Relaxed point defects in CdSe2Mg2Te (P3m1)

Each is one defect in a periodic cell, named by the atoms that it adds and removes. Nearby atoms may have rearranged, and its site needn't be the most stable one. Unless it was free, the lattice is the bulk crystal's, which may come from another functional.

One interstitial Mg atom (Cd24Mg49Se48Te24, charge +2), relaxed in r2SCAN+rVV10:
145
Lattice="6.5043 11.2658 -10.6474 6.5043 11.2658 10.6474 13.0086 -7.5105 -10.6474" pbc="T T T"
Se 19.508 3.751 -18.642
Mg 17.34 2.521 -17.895
Mg 19.493 6.258 -17.944
Se 19.473 6.271 -15.361
Se 17.341 2.504 -15.327
Se 15.167 6.265 -15.342
Mg 15.174 1.248 -14.591
Mg 13.008 5.008 -14.602
Mg 17.311 5.002 -14.609
Mg 15.167 8.765 -14.593
Mg 19.492 8.775 -14.617
Te 13.009 -2.503 -11.793
Te 15.19 1.263 -11.81
Te 13.015 5.016 -11.818
Te 17.34 5.04 -11.82
Te 10.853 8.783 -11.797
Te 15.167 8.771 -11.81
Te 19.477 8.783 -11.831
Te 21.652 12.505 -11.818
Cd 13.008 -7.507 -10.642
Cd 15.176 -3.753 -10.611
Cd 13.02 0.009 -10.646
Cd 10.866 3.773 -10.616
Cd 15.174 3.764 -10.635
Cd 8.705 7.52 -10.621
Cd 13.01 7.51 -10.63
Cd 17.32 7.533 -10.608
Cd 21.584 7.566 -10.598
Cd 10.843 11.281 -10.606
Cd 15.179 11.268 -10.629
Cd 19.482 11.278 -10.609
Cd 19.31 3.643 -10.541
Cd 23.847 11.499 -10.54
Se 10.831 -3.747 -8
Se 8.665 0.005 -7.953
Se 12.997 0.005 -8.001
Se 17.347 0.008 -7.994
Se 10.838 3.755 -7.984
Se 15.179 3.754 -7.993
Se 8.674 7.502 -7.986
Se 13.008 7.502 -7.988
Se 17.343 7.513 -7.976
Se 15.18 11.265 -7.984
Se 19.51 11.267 -7.976
Se 17.353 15.026 -7.988
Se 21.684 15.02 -7.992
Se 10.841 11.274 -7.948
Se 13.003 15.019 -7.948
Mg 15.168 -1.232 -7.297
Mg 13.01 2.505 -7.27
Mg 10.845 6.255 -7.264
Mg 15.174 6.253 -7.266
Mg 8.662 10.005 -7.291
Mg 13.021 9.999 -7.293
Mg 17.344 10.016 -7.259
Mg 10.84 13.771 -7.301
Mg 15.197 13.767 -7.292
Mg 19.518 13.775 -7.266
Mg 10.849 -1.256 -7.249
Mg 8.681 2.517 -7.246
Mg 17.328 2.501 -7.248
Mg 6.516 6.262 -7.249
Mg 19.499 6.272 -7.244
Mg 21.663 10.02 -7.243
Se 6.498 -1.243 -4.682
Se 10.83 -1.245 -4.683
Se 15.146 -1.22 -4.713
Se 4.334 2.506 -4.685
Se 8.662 2.506 -4.681
Se 12.999 2.511 -4.697
Se 17.342 2.509 -4.68
Se 6.497 6.247 -4.682
Se 10.834 6.248 -4.691
Se 15.18 6.249 -4.693
Se 19.518 6.261 -4.678
Se 8.661 9.975 -4.71
Se 13.021 9.975 -4.71
Se 17.357 10.009 -4.684
Se 21.683 10.01 -4.678
Se 15.219 13.781 -4.71
Se 19.524 13.773 -4.693
Se 17.352 17.538 -4.691
Se 13.038 17.556 -4.71
Se 10.842 13.77 -4.586
Mg 15.164 1.286 -3.96
Mg 13.008 5.009 -3.956
Mg 6.479 8.742 -3.96
Mg 10.842 8.738 -3.976
Mg 15.205 8.741 -3.968
Mg 8.522 12.432 -4.022
Mg 13.162 12.431 -4.021
Mg 17.379 12.506 -3.968
Mg 15.2 16.287 -3.976
Mg 10.839 16.45 -4.021
Mg 6.498 1.256 -3.929
Mg 10.834 1.26 -3.948
Mg 4.33 5.002 -3.929
Mg 8.668 5.003 -3.933
Mg 17.348 5.014 -3.946
Mg 19.521 8.759 -3.929
Mg 10.841 13.769 -1.999
Te 10.83 1.257 -1.165
Te 13.005 4.997 -1.173
Te 17.338 4.993 -1.165
Te 6.529 8.747 -1.17
Te 10.847 8.719 -1.191
Te 15.154 8.744 -1.179
Te 8.595 12.471 -1.156
Te 13.089 12.474 -1.156
Te 17.353 12.546 -1.178
Te 15.214 16.291 -1.191
Te 10.839 16.365 -1.156
Te 13.034 20.017 -1.171
Te 2.172 1.259 -1.143
Te 6.501 1.254 -1.143
Te 4.334 5.001 -1.142
Te 8.663 4.99 -1.148
Cd 6.496 3.748 0.042
Cd 10.844 3.755 0.017
Cd 15.168 3.755 0.013
Cd 4.339 7.511 0.007
Cd 8.684 7.482 0.028
Cd 13.009 7.478 0.032
Cd 17.341 7.499 0.002
Cd 10.844 11.151 0.046
Cd 13.106 15.081 0.048
Cd 15.383 11.149 0.103
Se 2.174 3.753 2.695
Se 8.682 7.514 2.662
Se 13.009 7.513 2.664
Se 6.507 11.269 2.7
Se 10.84 11.272 2.659
Se 8.672 15.021 2.663
Se 13.002 15.02 2.66
Se 10.839 18.774 2.7
Mg 6.508 6.274 3.357
Mg 10.848 6.257 3.384
Mg 15.178 6.257 3.379
Mg 8.677 10.003 3.399
Mg 13.003 10.001 3.401
Mg 10.837 13.771 3.4
Se 8.68 10.028 5.965
Mg 6.51 8.797 6.687
Mg 10.843 8.771 6.713
Mg 8.674 12.528 6.718
